Relaxed surfaces of WTi15Sn4O40 (P1)

Miller indices refer to the conventional cell with roughly a = 9.3 Å, b = 5.5 Å, c = 12.9 Å, alpha = 101.8°, beta = 90.1°, gamma = 90.0°. A slab's termination, or an adsorbate's site, needn't be the most stable one. Unless it was free, the lattice is the bulk crystal's, which may come from another functional.

A (100) slab (80 O, 8 Sn, 30 Ti and 2 W atoms), relaxed in r2SCAN with the first 61 atoms held:
120
Lattice="5.5352 0 0 2.6325 12.6233 0 0 0 32.9493" pbc="T T F"
O 4.467 4.349 11.998
O 2.848 1.753 12.142
O 6.045 6.787 12.119
O 3.854 11.835 12.074
O 2.178 9.34 12.174
Ti 3.817 10.103 12.934
Ti 5.355 12.61 12.937
Ti 6.194 5.119 13.027
Ti 4.445 2.394 13.074
Ti 2.124 7.659 13.099
O 5.988 3.325 13.81
O 4.344 0.784 13.918
O 2.094 5.832 13.902
O 5.347 10.877 13.853
O 3.676 8.354 13.954
O 1.57 0.707 14.379
O 3.306 3.347 14.358
O 4.866 5.834 14.411
O 6.429 8.279 14.416
O 2.636 10.915 14.415
Sn 1.661 2.536 15.283
Sn 6.525 10.101 15.341
Ti 3.429 5.046 15.352
Ti 4.819 7.549 15.363
Ti 2.71 12.554 15.358
O 5.56 1.725 16.235
O 1.755 4.354 16.202
O 3.361 6.767 16.235
O 4.893 9.276 16.27
O 6.621 11.931 16.266
O 4.526 4.254 16.679
O 6.135 6.804 16.732
O 3.867 11.86 16.722
O 2.842 1.762 16.79
O 2.197 9.305 16.805
Ti 4.445 2.519 17.616
Ti 6.169 5.039 17.588
Ti 5.365 12.616 17.609
Ti 2.036 7.604 17.707
Ti 3.794 9.989 17.742
O 6.014 3.314 18.474
O 5.345 10.862 18.501
O 4.348 0.801 18.568
O 2.134 5.809 18.556
O 3.688 8.338 18.582
O 4.895 5.8 18.907
O 1.581 0.697 19.046
O 3.317 3.374 19.035
O 6.469 8.252 19.069
O 2.634 10.903 19.055
Ti 5.488 0.039 19.896
Sn 1.675 2.537 19.96
W 3.435 5.136 20.031
Ti 4.847 7.393 20.04
Sn 6.522 10.074 19.991
O 5.56 1.724 20.89
O 1.747 4.381 20.877
O 3.189 6.859 20.929
O 4.887 9.279 20.921
O 6.617 11.925 20.895
O 4.477 4.351 21.307
O 3.111 1.573 7.439
O 4.71 4.131 7.37
O 6.57 6.54 7.363
O 4.007 11.722 7.44
O 2.428 9.185 7.467
Ti 4.341 2.61 8.345
Ti 6.04 5.041 8.273
Ti 2.639 0.036 8.369
Ti 2.109 7.649 8.412
Ti 3.681 10.165 8.41
O 6.162 3.191 9.055
O 5.481 10.783 9.097
O 4.501 0.68 9.206
O 3.844 8.229 9.212
O 2.301 5.667 9.262
O 5.02 5.752 9.641
O 1.652 0.682 9.773
O 3.379 3.292 9.751
O 6.544 8.218 9.754
O 2.686 10.841 9.788
Ti 5.436 0.065 10.612
Sn 1.661 2.563 10.659
W 3.421 5.187 10.697
Ti 4.825 7.437 10.665
Sn 6.506 10.055 10.663
O 5.559 1.72 11.572
O 1.76 4.378 11.582
O 4.877 9.279 11.603
O 6.609 11.913 11.575
O 3.223 6.867 11.651
O 3.85 11.849 21.426
O 2.869 1.754 21.472
O 6.066 6.806 21.461
O 2.174 9.348 21.512
Ti 2.086 7.673 22.336
Ti 3.829 10.134 22.286
Ti 5.351 12.609 22.26
Ti 4.453 2.426 22.354
Ti 6.102 5.108 22.389
O 6.069 3.283 23.089
O 5.429 10.835 23.12
O 4.434 0.759 23.235
O 2.132 5.785 23.222
O 3.739 8.311 23.231
O 3.454 3.266 23.717
O 1.776 0.629 23.79
O 4.984 5.723 23.775
O 6.606 8.173 23.835
O 2.797 10.786 23.825
Sn 1.708 2.526 24.556
Ti 3.219 5.166 24.596
Ti 4.755 7.639 24.607
Sn 6.562 10.098 24.611
Ti 5.441 0.076 24.658
O 5.856 1.549 25.616
O 2.109 4.157 25.622
O 3.552 6.665 25.578
O 5.159 9.093 25.62
O 6.89 11.772 25.653

A (100) slab (80 O, 8 Sn, 30 Ti and 2 W atoms), relaxed in r2SCAN with the first 60 atoms held:
120
Lattice="5.5352 0 0 2.6325 12.6233 0 0 0 32.9542" pbc="T T F"
O 4.885 5.798 11.919
O 3.307 3.371 12.048
O 1.571 0.694 12.059
O 6.459 8.25 12.081
O 2.624 10.9 12.067
Ti 5.478 0.036 12.908
Sn 1.665 2.535 12.972
W 3.425 5.133 13.043
Sn 6.511 10.072 13.003
Ti 4.837 7.39 13.052
O 5.55 1.722 13.902
O 1.737 4.378 13.889
O 3.178 6.857 13.942
O 4.877 9.276 13.934
O 6.607 11.923 13.907
O 4.467 4.349 14.32
O 6.045 6.787 14.441
O 3.854 11.835 14.395
O 2.848 1.753 14.463
O 2.178 9.34 14.496
Ti 6.194 5.119 15.348
Ti 3.817 10.103 15.255
Ti 5.355 12.61 15.258
Ti 4.445 2.394 15.395
Ti 2.124 7.659 15.42
O 5.988 3.325 16.131
O 4.344 0.784 16.239
O 2.094 5.832 16.223
O 5.347 10.877 16.174
O 3.676 8.354 16.275
O 1.57 0.707 16.7
O 3.306 3.347 16.679
O 4.866 5.834 16.732
O 6.429 8.279 16.738
O 2.636 10.915 16.736
Sn 1.661 2.536 17.604
Ti 3.429 5.046 17.674
Ti 4.819 7.549 17.684
Sn 6.525 10.101 17.662
Ti 2.71 12.554 17.679
O 1.755 4.354 18.523
O 5.56 1.725 18.556
O 3.361 6.767 18.556
O 4.893 9.276 18.591
O 6.621 11.931 18.587
O 4.526 4.254 19
O 3.867 11.86 19.043
O 2.842 1.762 19.111
O 6.135 6.804 19.053
O 2.197 9.305 19.126
Ti 4.445 2.519 19.937
Ti 6.169 5.039 19.909
Ti 5.365 12.616 19.93
Ti 2.036 7.604 20.028
Ti 3.794 9.989 20.063
O 6.014 3.314 20.795
O 5.345 10.862 20.822
O 4.348 0.801 20.889
O 2.134 5.809 20.877
O 3.688 8.338 20.903
O 1.322 0.848 7.311
O 3.03 3.572 7.322
O 6.092 8.446 7.347
O 2.375 11.056 7.342
O 4.693 5.938 7.415
Sn 1.665 2.53 8.317
Ti 2.802 12.507 8.323
Ti 3.449 5.021 8.368
Ti 4.997 7.44 8.41
Sn 6.512 10.083 8.382
O 1.562 4.419 9.133
O 5.434 1.821 9.151
O 3.23 6.868 9.212
O 4.774 9.383 9.241
O 6.46 11.993 9.173
O 4.45 4.276 9.722
O 3.809 11.873 9.736
O 2.783 1.8 9.835
O 6.102 6.829 9.758
O 2.147 9.343 9.851
Ti 4.429 2.52 10.587
Ti 6.179 5.025 10.627
Ti 5.405 12.609 10.617
Ti 2.147 7.606 10.679
Ti 3.8 10.02 10.715
O 4.34 0.786 11.543
O 6.007 3.309 11.471
O 5.34 10.884 11.505
O 2.133 5.791 11.563
O 3.686 8.337 11.584
O 4.931 5.786 21.268
O 1.573 0.714 21.387
O 3.312 3.408 21.362
O 6.464 8.239 21.411
O 2.62 10.894 21.395
Sn 1.691 2.557 22.283
W 3.397 5.188 22.321
Sn 6.501 10.065 22.317
Ti 2.694 12.592 22.252
Ti 4.833 7.395 22.373
O 5.521 1.802 23.202
O 1.674 4.427 23.209
O 4.804 9.337 23.222
O 6.512 11.949 23.185
O 3.132 6.921 23.271
O 4.327 4.419 23.672
O 3.675 11.96 23.73
O 5.873 6.87 23.844
O 2.723 1.878 23.88
O 2.008 9.442 23.91
Ti 4.507 2.39 24.601
Ti 6.183 5.066 24.62
Ti 3.838 10.064 24.574
Ti 5.496 12.571 24.559
Ti 2.177 7.62 24.692
O 4.184 0.867 25.525
O 5.637 3.544 25.52
O 5.075 11.062 25.519
O 1.828 6.015 25.606
O 3.471 8.531 25.59

A (101) slab (80 O, 8 Sn, 30 Ti and 2 W atoms), relaxed in r2SCAN with the first 54 atoms held:
120
Lattice="5.5352 0 0 2.6426 15.6866 0 0 0 29.8598" pbc="T T F"
O 4.885 4.035 11.555
Ti 3.817 9.48 11.685
O 2.658 14.856 11.823
O 5.347 10.648 11.966
Ti 2.71 12.892 12.182
O 5.474 15.215 12.247
O 2.636 11.012 12.395
Ti 4.435 0.628 12.462
O 3.178 6.088 12.554
O 0.469 1.777 12.682
W 3.425 4.167 12.854
O 6.045 6.328 12.997
O 3.307 2.158 13.098
Ti 2.124 7.611 13.268
O 6.621 12.929 13.282
O 3.676 8.678 13.544
Sn 6.525 10.907 13.623
O 3.867 13.142 13.692
O 1.737 4.062 13.983
O 6.429 8.892 13.961
Ti 5.365 14.277 13.956
O 6.98 15.497 14.249
Sn 1.665 2.034 14.339
O 4.467 4.294 14.347
O 1.571 0.01 14.696
Ti 6.194 5.524 14.717
O 4.893 10.795 14.861
O 2.094 6.617 14.999
Ti 4.819 8.866 15.155
O 2.197 11.135 15.274
O 4.866 6.921 15.407
O 5.55 1.931 15.569
Ti 3.794 12.242 15.623
O 5.345 13.395 15.715
Ti 8.121 15.672 15.77
O 2.848 2.289 16.003
O 2.634 13.756 16.137
O 3.361 8.754 16.321
Ti 4.445 3.358 16.373
O 5.988 4.545 16.413
Ti 3.429 6.845 16.633
O 6.135 9.079 16.7
O 3.306 4.888 16.84
Ti 2.036 10.302 17.01
O 6.617 15.671 17.011
O 3.688 11.411 17.279
Sn 6.522 13.645 17.382
O 1.222 0.203 17.456
Ti 2.722 1.34 17.691
O 1.755 6.792 17.727
O 6.469 11.632 17.721
O 4.344 2.564 18.007
Sn 1.661 4.784 18.066
O 4.526 6.995 18.17
O 4.522 5.167 7.184
O 4.544 1.734 7.697
O 2.042 5.716 7.905
O 2.395 11.895 7.878
Ti 4.688 3.579 8.015
Ti 3.801 6.676 8.111
O 5.201 7.76 8.25
O 2.548 8.357 8.383
Ti 2.567 10.29 8.623
O 5.417 12.491 8.619
Ti 7.154 13.41 8.819
O 3.203 3.303 8.998
O 2.985 14.54 8.965
Ti 3.551 1.264 9.159
O 6.068 3.601 9.239
O 5.889 15.082 9.183
Ti 2.021 4.892 9.412
O 6.519 10.131 9.496
O 3.716 5.906 9.793
Sn 6.481 8.083 9.757
O 3.811 10.408 9.954
O 1.76 1.293 10.124
Ti 5.363 11.684 10.161
O 6.454 6.137 10.326
O 7.06 12.676 10.505
Sn 4.247 14.965 10.464
O 4.583 1.436 10.643
Ti 0.723 2.662 10.987
O 4.24 12.986 11.004
O 4.872 8.048 11.095
O 2.105 3.814 11.367
Ti 4.86 6.034 11.494
O 2.168 8.405 11.487
O 1.644 2.793 18.494
Ti 6.259 8.206 18.498
O 4.792 13.549 18.536
O 2.163 9.345 18.794
Ti 4.728 11.657 18.892
O 7.558 14.061 19.102
O 4.918 9.679 19.237
Ti 3.695 14.98 19.234
O 2.676 0.451 19.434
O 5.743 4.626 19.487
O 2.985 5.02 19.748
Ti 4.628 6.142 19.847
O 5.564 0.968 19.958
O 3.345 11.488 20.015
Ti 0.615 2.698 20.085
O 6.134 7.246 20.205
O 6.062 12.095 20.354
O 3.557 7.78 20.615
W 3.478 9.55 20.566
Sn 3.718 1.123 20.942
O 3.575 14.272 20.979
Ti 7.433 13.616 21.079
O 2.106 2.553 21.195
O 4.607 2.874 21.374
Ti 3.165 4.335 21.452
O 1.864 9.728 21.487
O 4.57 5.574 21.727
Ti 6.222 11.091 21.798
O 6.547 15.045 21.771
O 4.564 10.063 21.959
O 1.871 5.056 22.39
Sn 6.257 6.765 22.381
O 7.181 12.386 22.544

A (110) slab (120 O, 12 Sn, 45 Ti and 3 W atoms), relaxed in r2SCAN with the first 87 atoms held:
180
Lattice="10.8252 0 0 1.3406 12.825 0 0 0 29.7475" pbc="T T F"
O 1.532 3.165 11.591
O 9.097 4.187 11.581
Sn 11.307 10.078 11.593
O 4.116 4.203 11.818
O 1.235 8.17 11.789
Ti 8.745 12.633 11.756
Sn 4.862 2.311 12.042
O 3.818 9.2 12.015
O 7.031 8.25 12.055
O 5.609 0.413 12.266
Ti 2.355 4.745 12.307
O 9.674 9.088 12.371
O 0.591 0.464 12.519
O 8.181 1.458 12.497
O 11.37 5.507 12.598
W 10.471 7.247 12.66
O 3.225 1.344 12.827
Ti 7.878 9.886 12.763
O 6.256 5.491 12.993
O 3.06 6.475 13.007
Ti 5.34 12.459 13.074
Ti 1.349 2.096 13.226
O 8.759 6.472 13.213
O 6.121 10.622 13.154
Ti 9.759 4.81 13.461
O 1.16 10.534 13.482
O 8.746 11.506 13.462
O 10.497 2.868 13.605
O 3.736 11.557 13.708
Ti 6.975 7.147 13.764
O 5.505 2.78 13.94
O 2.298 3.748 13.928
Sn 4.468 9.661 13.916
O 5.21 7.775 14.137
Ti 1.908 12.22 14.087
O 8.096 3.805 14.194
O 11.037 7.746 14.321
Sn 8.862 1.92 14.38
O 7.815 8.788 14.382
O 9.591 0.003 14.588
Ti 6.362 4.398 14.557
O 2.832 8.696 14.701
O 1.359 1.02 14.846
O 4.582 0.019 14.861
Ti 3.625 6.916 15.005
O 4.419 5.152 15.087
O 7.216 0.939 15.159
Ti 1.147 9.577 15.188
Ti 9.306 11.964 15.23
O 10.336 5.095 15.288
O 7.042 6.073 15.384
O 10.124 10.205 15.492
Ti 5.496 1.78 15.642
O 2.082 6.006 15.609
Ti 2.925 4.24 15.745
O 5.161 10.108 15.81
O 1.924 11.1 15.811
O 3.669 2.447 15.959
O 7.744 11.146 16.064
Ti 11.039 6.632 16.164
O 9.532 2.324 16.276
O 6.271 3.346 16.266
Sn 8.482 9.237 16.278
Ti 5.92 11.793 16.441
O 1.29 3.362 16.503
O 9.235 7.329 16.474
Sn 2.037 1.47 16.727
O 4.206 7.409 16.74
O 0.993 8.36 16.7
Ti 10.355 3.904 16.992
O 4.124 12.397 16.951
O 6.849 8.248 17.056
O 5.356 0.617 17.182
O 9.931 12.448 17.204
O 8.545 4.666 17.283
W 7.646 6.406 17.345
Ti 5.052 9.045 17.448
O 0.4 0.503 17.512
O 3.431 4.65 17.679
O 11.06 5.635 17.692
O 3.296 9.781 17.839
Ti 2.515 11.618 17.759
Ti 9.349 1.255 17.911
O 5.934 5.631 17.898
Ti 6.933 3.969 18.146
O 5.921 10.665 18.147
O 9.16 9.693 18.167
O 1.462 9.587 7.241
O 9.675 9.077 7.484
O 2.782 6.674 7.62
O 3.414 1.317 7.831
O 9.076 11.805 7.838
O 6.028 1.898 7.873
Ti 10.481 10.626 8.105
W 1.98 8.2 8.206
Sn 6.425 10.144 8.164
O 9.035 6.352 8.353
Ti 6.681 0.327 8.556
Ti 4.493 2.654 8.551
O 2.391 3.659 8.696
O 4.015 11.306 8.749
O 11.611 12.044 8.713
O 11.439 7.226 8.778
Ti 1.807 5.391 8.906
O 6.518 12.191 8.86
Ti 9.437 8.008 8.968
Ti 3.288 0.157 9.221
O 4.97 4.403 9.157
O 7.691 8.562 9.249
O 8.31 3.655 9.296
O 10.943 4.591 9.308
O 1.538 0.857 9.731
O 2.876 8.678 9.661
O 10.573 9.657 9.691
Sn 0.859 2.741 9.767
Ti 8.983 5.263 9.809
O 5.422 9.364 9.85
O 7.405 0.857 10.129
O 4.283 1.764 10.123
O 10.01 1.758 10.25
O 7.124 6.017 10.248
Ti 12.027 12.706 10.298
Ti 6.41 7.836 10.439
Ti 3.935 10.525 10.441
O 2.332 5.863 10.532
Ti 5.609 4.992 10.719
O 4.794 6.837 10.805
O 9.767 6.93 10.787
O 2.123 11.029 10.811
Ti 8.288 2.689 10.878
O 4.732 11.987 11.088
O 6.453 3.289 11.204
O 8.054 10.961 11.223
O 10.589 11.99 11.322
Ti 3.123 7.551 11.551
O 7.707 2.131 18.343
Ti 4.06 6.196 18.49
O 11.811 10.673 18.549
O 2.653 1.994 18.622
O 10.317 2.944 18.598
O 5.333 3.047 18.815
Sn 1.814 8.844 18.914
Ti 9.97 11.346 18.888
O 2.393 6.939 18.973
O 8.124 6.925 18.985
O 5.029 7.944 18.983
Sn 6.054 1.191 19.221
Ti 3.531 3.585 19.434
O 8.15 12.093 19.409
O 9.386 0.222 19.54
Ti 0.639 6.014 19.531
O 3.2 12.071 19.465
O 10.951 7.898 19.629
Ti 6.559 11.152 19.805
O 4.474 0.134 19.928
O 1.641 4.389 19.91
O 7.464 4.539 19.884
O 4.245 5.252 19.976
Ti 9.099 8.79 20.01
O 7.231 9.432 20.194
Ti 10.947 3.289 20.328
Ti 2.73 0.993 20.431
O 10.194 5.23 20.409
O 9.849 10.33 20.477
O 3.132 9.205 20.613
O 0.832 1.674 20.782
Sn 5.209 8.659 20.795
O 3.524 2.547 20.93
O 6.704 1.943 21.011
Ti 7.613 6.246 21.116
Ti 3.183 11.184 21.092
O 5.235 10.598 21.16
O 9.443 2.87 21.346
Ti 7.72 3.379 21.319
O 8.799 7.573 21.389
O 6.029 7.068 21.534
Sn 10.014 0.353 21.648
O 1.523 11.343 21.59
O 3.876 12.717 21.85
O 7.611 4.922 22.35

A (1-10) slab (120 O, 12 Sn, 45 Ti and 3 W atoms), relaxed in r2SCAN with the first 85 atoms held:
180
Lattice="10.8355 0 0 -1.3502 12.8239 0 0 0 29.7217" pbc="T T F"
O 6.059 1.182 11.624
O 2.998 5.36 11.71
Ti 3.853 7.061 11.673
Sn 6.304 9.656 11.839
O 0.12 1.194 11.866
Ti 8.85 12.208 12.023
O 7.992 5.32 12.051
Sn 2.002 1.926 12.249
O 0.237 6.281 12.173
O 8.202 10.376 12.215
O 5.339 6.222 12.32
Ti 4.665 4.346 12.427
O 2.28 10.372 12.456
O 5.48 11.389 12.54
O 3.899 2.6 12.642
O -0.335 11.254 12.762
O 8.807 2.622 12.886
Ti 7.269 6.924 12.857
O 1.183 3.644 12.99
Ti 9.733 9.462 13.022
O 6.195 3.504 13.187
Ti 1.389 11.952 13.193
O 8.97 7.658 13.256
O 3.151 7.495 13.45
Ti 5.391 1.669 13.511
Ti 7.989 4.251 13.586
O 6.351 8.525 13.554
O 3.321 12.705 13.67
O 0.437 8.52 13.776
O 8.339 12.571 13.882
O 2.041 0.776 13.968
Ti -0.244 6.719 14.049
O 9.839 4.909 14.14
O 6.963 0.759 14.205
O 3.935 4.842 14.205
Sn 2.326 9.238 14.176
O 7.195 5.846 14.407
Ti 4.831 11.793 14.368
Sn 8.844 1.478 14.589
O 4.212 9.963 14.564
Ti 0.576 3.992 14.722
O 1.356 5.821 14.694
O 9.117 9.95 14.8
O 1.493 10.982 14.881
O -0.116 2.212 15.013
O 6.504 10.851 15.104
O 4.797 2.203 15.219
W 3.288 6.42 15.17
O 8.001 3.204 15.295
Ti 5.831 9.175 15.331
O 2.174 3.099 15.549
O 4.918 7.15 15.547
Ti 8.39 11.629 15.603
Ti 1.507 1.381 15.77
O 9.974 7.098 15.816
O 2.372 8.082 15.883
Ti 4.019 3.986 15.962
O -0.682 12.261 16.017
O 7.253 8.091 16.101
O 4.31 12.157 16.229
O 8.891 0.345 16.305
O 5.83 4.522 16.391
Ti 6.686 6.223 16.354
O 2.953 0.356 16.547
Sn 9.136 8.818 16.52
O -0.011 4.482 16.732
Ti 0.847 11.37 16.704
Sn 4.835 1.088 16.93
O 3.07 5.443 16.854
O 0.199 9.538 16.896
O 8.172 5.384 17.001
Ti 7.498 3.508 17.108
O 5.113 9.534 17.137
O 8.312 10.551 17.221
O 6.732 1.762 17.323
O 2.498 10.416 17.443
Ti 10.101 6.086 17.538
O 0.805 1.784 17.567
O 4.016 2.806 17.671
Ti 1.73 8.624 17.703
O 9.027 2.666 17.868
O 0.967 6.82 17.937
Ti 4.222 11.114 17.874
O 5.984 6.657 18.131
Ti 8.223 0.831 18.192
O 4.585 6.285 7.377
O -0.461 11.316 7.774
O 7.782 11.803 7.895
O 5.849 3.582 8.155
O 3.154 3.91 8.162
O 6.343 8.453 8.321
Ti 4.595 7.74 8.445
Ti 7.134 10.294 8.537
Ti 4.702 4.85 8.609
Ti 9.407 12.63 8.561
O 1.929 0.69 8.76
O 0.434 8.261 8.796
O 3.471 9.142 8.836
O 8.599 9.249 8.922
Ti 2.649 2.42 9.008
O 6.859 0.628 9.24
O 10.157 1.521 9.246
O 7.273 5.742 9.238
Sn -0.397 10.055 9.337
O 4.188 1.519 9.446
Ti 7.759 7.459 9.426
O 1.113 5.745 9.738
Sn 6.068 2.395 9.799
O 4.455 6.599 9.816
O 1.421 10.787 9.797
Ti 2.014 12.574 9.826
O 9.423 6.644 9.968
O 6.331 10.734 10.075
O 7.934 3.113 10.219
O 9.491 11.74 10.175
O 3.684 11.677 10.264
Ti 8.602 4.867 10.352
W 0.49 7.357 10.374
O 5.035 4.018 10.546
Ti 3.044 9.904 10.496
O 1.94 3.036 10.554
Ti 9.549 2.06 10.839
O 10.212 3.974 10.778
Ti 5.507 12.574 10.807
O 2.123 8.019 10.931
O 7.156 7.92 11.072
O -0.467 8.933 11.144
O 8.707 0.277 11.264
O 4.48 8.908 11.348
Ti 1.162 4.805 11.4
O 2.807 0.19 11.489
Ti -0.003 3.342 18.218
O 9.15 7.675 18.252
O 6.056 11.877 18.384
O 3.262 7.66 18.47
O 0.274 11.723 18.501
O 3.512 12.807 18.685
Sn 5.147 8.34 18.835
O 1.807 4.04 18.911
O 6.719 4.185 18.926
Ti 2.509 5.911 18.901
O 8.407 12.761 18.866
O 10.05 5.018 19.137
Sn 0.819 0.575 19.29
Ti 3.409 3.115 19.328
O 1.1 9.122 19.419
Ti 7.527 11.076 19.396
O 4.106 4.903 19.499
O 6.941 9.082 19.48
O 4.287 10.09 19.579
O 7.606 1.469 19.798
O 2.644 1.404 19.856
Ti 8.571 8.218 19.888
O 9.192 9.932 19.902
O -0.037 2.333 19.981
W 6.016 5.538 20.011
Ti 4.323 0.429 20.383
O 4.872 2.245 20.393
O 7.744 6.373 20.395
Ti 0.071 10.768 20.439
O 1.897 6.399 20.53
O 5.185 7.117 20.476
O 1.955 11.502 20.549
Ti 6.783 2.668 20.903
Ti 9.502 5.449 20.854
O 10.003 7.302 20.969
O 7.087 11.626 20.959
O -0.599 12.314 20.977
O 8.468 3.756 21.082
Ti 3.375 10.553 21.122
Sn 1.166 8.114 21.152
O 5.958 4.518 21.449
O 4.032 12.282 21.529
Ti 9.983 2.812 21.573
O -0.212 4.559 21.938
O 2.858 9.023 21.881
O 0.215 9.697 21.89
O 6.901 1.758 22.348
O 9.666 1.467 22.608
Sn 8.096 0.028 22.764
